Relaxed structures: amorphous Ga45Sn29Zn26 oxide

A learned potential made each cell by melting and quenching, and DFT then relaxed it at 0 K.

A cell of the glass, with its volume free (Ga18O61Sn12Zn10), relaxed in r2SCAN+rVV10:
101
Lattice="10.6786 0 0 0 10.6786 0 0 0 10.6786" pbc="T T T"
O 10.635 0.035 0.141
Ga 8.787 0.397 0.329
O 7.045 6.967 0.343
O 4.795 5.203 0.435
Ga 3.478 8.527 0.482
O 1.429 8.577 0.467
Sn 1.43 3.363 0.733
O 7.916 9.433 0.672
Ga 8.539 3.474 0.867
Zn 5.173 3.205 1.007
Ga 0.906 6.829 1.078
O 2.957 6.821 1.33
O 5.16 8.894 1.302
Sn 1.485 10.567 1.399
O 10.312 3.175 1.536
O 8.328 1.611 1.722
O 2.134 1.717 1.677
O 4.853 1.174 1.795
O 2.649 4.195 2.083
Sn 6.951 8.079 2.056
O 7.919 4.524 2.299
Ga 4.201 5.534 2.264
O 2.842 9.539 2.417
O 0.384 5.944 2.607
O 0.102 0.071 2.876
O 5.117 3.865 2.861
Sn 4.764 10.135 2.894
Zn 3.496 2.449 2.964
O 5.816 6.573 3.019
Sn 9.81 1.859 3.118
O 8.669 8.025 3.13
Zn 2.482 7.825 3.535
O 6.604 9.541 3.453
Zn 1.643 4.721 3.814
Ga 10.021 6.953 3.755
Sn 6.896 4.064 3.866
O 3.314 5.982 3.918
O 0.682 2.72 4.009
O 0.773 8.052 4.234
O 4.14 8.519 4.323
Zn 8.284 9.574 4.413
O 4.411 0.388 4.596
O 8.859 0.791 4.567
Zn 0.393 9.861 4.608
O 8.792 3.466 4.754
O 3.334 2.712 4.866
Sn 4.973 6.749 4.914
O 6.399 2.387 4.97
O 9.439 6.221 5.308
O 6.218 5.19 5.433
O 1.593 0.224 5.652
Sn 1.571 2.264 5.733
Ga 4.77 1.921 5.788
O 1.336 4.358 5.844
Ga 4.632 9.632 5.809
O 9.565 9.26 5.945
Sn 8.13 2.01 6.015
Zn 10.008 4.557 5.973
O 5.854 8.148 6.22
O 3.943 6.316 6.644
Zn 9.85 7.486 6.705
O 5.159 0.42 6.93
O 10.162 1.636 7.024
Zn 2.121 5.676 7.119
O 7.845 0.414 7.216
Ga 6.001 4.478 7.174
O 3.499 9.105 7.237
O 4.723 3.15 7.295
Ga 2.247 10.438 7.368
Ga 9.675 10.431 7.39
O 2.506 1.663 7.499
O 7.457 3.305 7.455
O 0.669 6.769 7.834
O 10.132 4.199 7.916
Sn 4.865 7.538 7.965
O 8.624 6.947 8.242
O 0.717 9.863 8.165
Ga 6.36 10.521 8.161
O 5.977 5.76 8.541
Ga 3.291 2.973 8.583
Ga 10.294 2.544 8.709
O 2.951 4.769 8.685
O 6.25 8.794 8.819
Zn 7.116 2.398 9.109
Sn 10.117 5.801 9.132
O 9.073 9.73 9.055
O 1.225 2.636 9.594
O 3.694 7.46 9.579
O 6.131 0.8 9.711
Sn 8.007 8.162 9.717
O 8.915 1.927 9.808
Ga 0.179 9.123 9.783
Ga 3.226 5.76 10.2
O 3.908 2.534 10.264
O 8.72 4.902 10.273
Ga 6.67 5.31 10.283
O 10.029 7.475 10.447
O 3.141 10.294 10.471
Ga 4.507 0.809 10.644
O 1.17 5.379 10.55
O 6.756 3.47 10.671

A cell of the glass, with its volume free (Ga18O60Sn11Zn11), relaxed in r2SCAN+rVV10:
100
Lattice="10.6887 0 0 0 10.6887 0 0 0 10.6887" pbc="T T T"
O 5.842 9.175 0.107
Ga 9.884 4.293 0.203
Ga 9.948 0.579 0.266
Zn 2.9 4.02 0.309
O 5.908 5.809 0.411
O 0.978 3.88 0.694
Zn 2.146 6.762 0.818
O 0.509 9.956 0.813
O 7.431 3.344 0.877
O 2.268 1.338 1.214
O 10.251 7.414 1.445
O 4.364 3.584 1.45
O 7.499 7.899 1.509
Sn 7.08 9.931 1.5
O 9.855 1.948 1.569
Ga 5.982 4.376 1.554
Sn 2.577 9.95 1.578
Zn 4.52 1.725 1.773
O 3.188 8.068 1.828
Ga 0.927 2.438 1.866
O 9.398 4.662 2.063
O 4.36 10.529 2.237
Ga 10.435 9.058 2.273
Zn 8.628 6.531 2.385
O 8.939 10.052 2.444
O 6.967 1.074 2.497
Ga 8.35 2.878 2.513
O 2.119 5.746 2.481
Zn 0.468 4.957 3.123
O 6.744 3.849 3.206
O 1.278 9.542 3.22
Ga 3.406 6.837 3.27
O 1.046 3.026 3.609
O 6.544 9.476 3.612
O 5.176 6.588 3.707
O 4.206 1.939 3.852
Sn 8.005 0.25 4.113
Zn 4.886 10.645 4.103
O 8.888 2.084 4.174
O 7.91 6.626 4.169
Ga 6.481 7.794 4.347
Zn 6.583 5.263 4.553
Zn 5.796 2.612 4.663
O 2.534 7.481 4.842
Sn 2.637 2.672 4.872
O 0.064 5.716 4.922
O 1.653 0.864 5.113
Zn 10.481 1.431 5.081
O 2.96 4.61 5.093
Sn 1.957 9.471 5.089
O 9.514 10.058 5.056
O 6.475 0.797 5.406
Ga 1.823 5.916 5.592
O 3.86 9.839 5.557
O 6.242 3.962 5.883
O 6.237 7.947 6.177
O 3.881 2.344 6.509
Sn 9.817 5.808 6.711
O 0.93 9.058 6.676
O 9.365 3.789 6.915
Zn 3.574 0.533 6.983
O 9.912 1.03 6.988
O 9.288 7.697 6.98
Zn 4.65 8.378 7.055
Sn 9.72 9.682 7.061
Ga 6.668 0.314 7.188
O 1.358 3.2 7.173
O 7.839 5.778 7.28
O 1.108 6.04 7.328
Sn 7.357 3.862 7.462
O 7.782 9.653 7.601
Ga 7.424 7.625 7.69
Ga 3.118 3.468 7.774
O 3.799 5.18 7.851
O 7.276 1.853 8.007
O 3.095 8.073 8.01
O 5.102 10.368 7.989
Sn 10.456 2.518 8.136
O 2.122 0.289 8.159
Ga 2.469 6.415 8.602
Ga 1.689 9.202 8.551
O 5.805 7.146 8.8
O 10.465 9.371 8.986
O 6.178 3.93 9.082
Ga 5.066 5.477 9.335
O 3.106 2.743 9.476
O 8.164 7.749 9.532
O 9.069 3.119 9.567
O 10.04 5.652 9.671
Ga 2.233 1.171 9.838
O 0.388 1.475 9.767
O 1.403 7.579 9.847
Ga 4.881 10.361 9.827
Sn 7.165 2.156 10.025
Sn 10.065 7.605 10.044
O 3.295 5.771 10.205
O 3.086 10.132 10.294
O 8.138 0.367 10.61
O 5.469 1.251 10.578
Ga 6.633 7.453 10.577

A cell of the glass, with its volume free (Ga18O61Sn12Zn10), relaxed in r2SCAN+rVV10:
101
Lattice="10.6869 0 0 0 10.6869 0 0 0 10.6869" pbc="T T T"
O 2.079 1.453 0.074
O 10.051 7.304 0.137
O 2.869 9.125 0.089
O 5.586 9.549 0.185
Zn 1.317 10.285 0.294
O 4.652 1.504 0.425
O 7.165 6.635 0.474
Ga 6.328 2.376 0.563
O 5.806 4.163 0.722
O 2.683 3.944 0.802
O 4.429 6.354 1.147
O 10.094 2.246 1.175
O 1.721 6.358 1.239
O 10.257 10.146 1.176
Ga 2.985 7.761 1.385
O 8.631 4.769 1.542
Sn 3.08 2.149 1.776
Zn 10.449 8.335 1.927
Sn 5.035 10.243 1.958
O 7.249 1.921 2.12
Sn 6.113 5.715 2.157
Ga 8.837 2.942 2.328
Zn 10.607 0.813 2.515
Ga 2.197 4.979 2.487
O 1.597 8.544 2.572
O 4.095 8.656 2.622
O 1.794 0.933 2.796
Ga 9.635 5.609 2.918
O 4.416 1.142 2.964
O 6.561 10.022 3.174
O 3.162 3.503 3.306
O 0.517 4.7 3.337
O 6.625 7.188 3.294
O 9.523 7.341 3.28
O 6.065 4.283 3.603
Ga 7.649 0.769 3.729
O 9.311 1.596 3.668
O 3.07 6.144 3.775
O 8.852 4.191 3.977
Sn 2.671 8.136 4.233
Zn 4.79 2.729 4.286
Ga 2.091 0.975 4.614
Sn 6.556 8.571 4.731
O 8.312 9.979 4.827
O 6.696 2.003 4.93
Ga 7.315 3.859 5.012
O 1.109 2.373 5.219
Zn 9.643 7.561 5.237
O 4.528 8.498 5.2
O 2.35 9.912 5.198
Sn 10.511 3.896 5.305
Ga 3.203 5.228 5.372
O 1.019 7.68 5.395
O 3.689 1.316 5.653
O 4.248 3.865 6.041
O 7.701 7.511 5.95
O 1.549 4.631 6.169
O 9.76 5.734 6.219
O 5.998 10.167 6.257
Ga 9.254 10.367 6.334
O 8.962 3.12 6.366
O 6.748 4.928 6.402
O 0.314 0.26 6.479
O 3.217 6.603 6.547
Sn 4.023 10.125 6.467
Ga 6.623 1.124 6.613
Zn 2.563 2.84 6.595
Zn 1.182 9.091 6.821
Zn 1.015 6.35 6.896
O 9.798 8.736 7.044
Ga 8.077 6.029 7.113
O 8.229 0.718 7.452
Ga 5.394 4.134 7.551
O 6.386 2.561 7.707
O 2.994 8.948 7.793
Ga 4.001 6.964 8.104
Ga 0.571 0.917 8.158
O 2.073 1.926 8.171
Sn 8.39 2.645 8.298
O 4.379 0.363 8.477
O 0.64 7.175 8.575
O 5.297 5.639 8.665
O 5.28 8.241 8.708
O 8.189 4.59 8.765
O 8.241 7.092 8.765
O 4.165 3.408 9.011
Sn 9.859 8.483 9.047
O 10.116 1.977 9.124
O 0.481 10.041 9.188
Ga 3.499 1.737 9.395
Ga 4.08 9.503 9.443
O 2.903 6.224 9.485
O 8.324 9.538 9.869
Sn 6.84 8.208 9.964
O 7.666 1.927 10.1
O 0.017 4.771 10.115
Ga 1.119 6.261 10.148
Sn 4.2 4.923 10.348
Sn 8.83 5.623 10.353
Zn 0.589 2.963 10.503
Zn 9.086 0.661 10.676

A cell of the glass, with its volume free (Ga18O59Sn11Zn10), relaxed in r2SCAN+rVV10:
98
Lattice="10.5961 0 0 0 10.5961 0 0 0 10.5961" pbc="T T T"
O 2.826 2.768 0.009
O 10.135 5.09 0.07
O 8.818 2.542 0.317
O 6.244 0.596 0.423
O 0.747 0.771 0.379
Ga 7.02 2.276 0.492
O 4.696 4.735 0.788
O 2.022 5.992 1.089
O 6.436 8.396 1.119
Sn 3.88 6.645 1.173
O 10.009 7.597 1.18
Zn 10.47 9.617 1.254
O 0.885 3.432 1.386
O 3.222 0.427 1.535
Ga 1.901 1.887 1.46
Sn 7.509 10.025 1.478
O 7.675 4.877 1.567
Sn 9.577 4.02 1.732
Zn 8.194 6.948 1.835
O 6.18 2.546 2.087
O 3.912 8.432 2.174
Ga 0.839 6.957 2.278
Zn 4.962 1.032 2.367
Sn 5.807 4.456 2.527
O 5.311 6.399 2.551
O 1.14 8.881 2.55
O 9.066 10.101 2.637
Ga 2.757 9.71 2.858
O 10.172 5.534 2.974
Ga 5.625 8.296 3.024
O 9.186 2.658 3.116
O 6.171 10.181 3.146
O 1.709 1.454 3.354
O 7.509 7.673 3.522
O 4.337 3.774 3.797
O 1.742 6.614 3.96
O 4.405 1.123 4.243
Sn 10.532 1.973 4.311
O 6.771 4.814 4.288
Zn 8.714 9.251 4.38
Ga 0.641 5.269 4.504
O 1.228 3.53 4.743
O 2.801 9.397 4.651
Sn 3.006 2.478 4.802
Zn 1.201 8.356 4.813
Ga 6.667 6.614 4.895
O 5.236 7.84 4.859
O 10.332 0.235 5.244
Ga 5.929 0.428 5.189
O 10.005 8.1 5.244
Ga 5.514 3.815 5.371
O 7.68 10.457 5.61
O 6.181 2.185 6.024
Ga 3.884 8.568 5.953
O 9.565 2.546 6.09
O 10.445 5.463 6.16
O 3.736 3.69 6.283
O 2.369 1.337 6.428
O 7.718 6.918 6.376
O 5.632 5.318 6.506
O 4.845 10.135 6.5
Ga 8.948 0.816 6.603
Ga 9.551 7.119 6.712
Zn 1.077 10.452 6.675
O 2.026 8.835 6.974
O 3.68 7.065 7.233
Ga 3.945 5.246 7.314
Sn 9.737 4.03 7.419
Ga 3.741 0.714 7.456
O 7.7 3.873 7.56
Ga 7.135 5.676 7.614
Ga 6.597 2.389 7.881
O 10.269 0.324 7.967
O 9.735 8.231 8.228
O 7.985 1.209 8.303
O 9.097 5.758 8.273
O 4.887 1.777 8.519
Sn 2.521 7.89 8.713
Zn 8.379 9.509 8.699
O 6.53 9.127 8.82
O 0.238 3.121 8.87
O 3.322 4.634 8.948
O 3.485 10.123 8.922
O 6.031 6.003 9.037
O 1.214 6.217 8.987
Zn 5.364 10.5 9.402
Sn 9.877 1.343 9.651
O 6.315 3.339 9.758
Sn 10.013 6.965 9.805
Ga 4.408 3.486 9.929
Ga 6.205 7.686 9.878
O 4.184 7.601 10.047
O 1.354 8.644 10.133
Sn 1.488 4.45 10.191
Zn 7.264 5.096 10.26
O 8.005 6.975 10.361
Zn 2.351 10.27 10.449
O 8.92 10.232 10.502

A cell of the glass, with its volume free (Ga18O61Sn12Zn10), relaxed in r2SCAN+rVV10:
101
Lattice="10.6242 0 0 0 10.6242 0 0 0 10.6242" pbc="T T T"
O 9.08 10.51 0
Sn 0.929 6.657 0.057
O 6.928 6.253 0.209
O 4.391 1.581 0.444
O 6.707 8.94 0.659
Sn 5.694 0.044 0.772
Zn 3.579 4.31 0.778
O 9.701 2.51 0.934
O 10.23 7.894 0.975
Ga 3.071 8.893 1.017
Zn 8.545 8.84 1.181
O 1.657 10.334 1.241
O 2.22 3.061 1.319
O 0.008 5.347 1.337
Zn 7.806 3.293 1.541
Ga 9.042 0.899 1.68
Sn 2.882 1.257 1.711
O 7.141 0.917 1.78
O 2.34 7.49 1.941
Ga 6.348 6.204 1.978
O 4.146 10.13 2.008
O 4.508 5.2 2.224
Zn 0.71 8.994 2.44
Zn 0.988 4.055 2.467
Ga 9.581 6.462 2.459
O 7.845 7.298 2.602
O 6.926 4.562 2.726
O 9.433 10.013 2.697
O 5.236 7.488 2.892
O 5.194 2.079 3.249
O 8.547 2.26 3.182
Ga 3.445 6.559 3.158
Ga 5.298 3.915 3.379
O 2.258 5.079 3.588
O 10.476 7.617 3.623
O 2.819 1.296 3.732
Ga 6.95 1.439 3.692
O 0.344 2.8 3.812
O 9.518 5.234 3.939
Sn 6.629 8.38 4.085
O 6.174 10.388 4.112
O 1.107 9.988 4.195
Ga 4.412 0.588 4.436
Ga 9.281 3.459 4.449
Ga 9.831 9.449 4.565
Sn 1.129 1.359 4.874
O 3.192 7.053 4.978
O 4.637 4.317 5.08
O 7.031 2.671 5.173
Ga 10.19 6.602 5.179
O 8.272 8.621 5.156
Zn 2.184 8.844 5.437
O 9.734 0.552 5.471
Sn 2.615 4.806 5.521
O 4.042 9.723 5.577
O 6.041 7.349 5.688
O 0.182 8.3 5.975
O 4.642 1.534 6.128
O 2.121 2.892 6.06
Ga 5.54 3.159 6.218
O 0.868 5.567 6.156
O 9.455 3.344 6.293
Ga 4.362 7.293 6.465
O 9.019 6.25 6.616
O 1.369 0.548 6.748
Zn 7.955 2.12 6.864
Zn 7.629 7.548 6.937
O 7.126 0.24 7.111
Ga 10.217 0.158 7.208
O 3.649 5.629 7.154
Sn 5.176 10.499 7.203
O 2.404 8.136 7.393
Sn 10.138 4.847 7.522
Ga 0.563 7.929 7.734
O 6.425 3.289 7.829
O 4.951 8.519 7.876
Sn 2.223 1.888 7.978
O 9.136 1.306 8.32
O 6.458 6.307 8.257
O 3.526 0.186 8.409
O 0.809 3.53 8.446
O 10.355 9.437 8.407
O 3.694 3.04 8.485
O 7.717 8.651 8.647
Ga 3.526 4.885 8.806
O 0.168 6.469 8.792
Ga 3.222 8.976 8.803
Ga 7.915 10.486 8.962
O 8.964 4.249 9.077
Sn 6.922 4.696 9.352
O 6.158 0.415 9.457
O 1.049 1.229 9.535
Zn 5.342 2.373 9.502
Sn 10.111 2.564 9.648
Sn 6.204 7.799 9.638
O 4.927 4.669 9.978
O 1.814 8.509 10.065
O 2.479 5.513 10.21
Zn 0.405 10.061 10.192
O 4.359 8.556 10.307
O 7.014 3.06 10.478
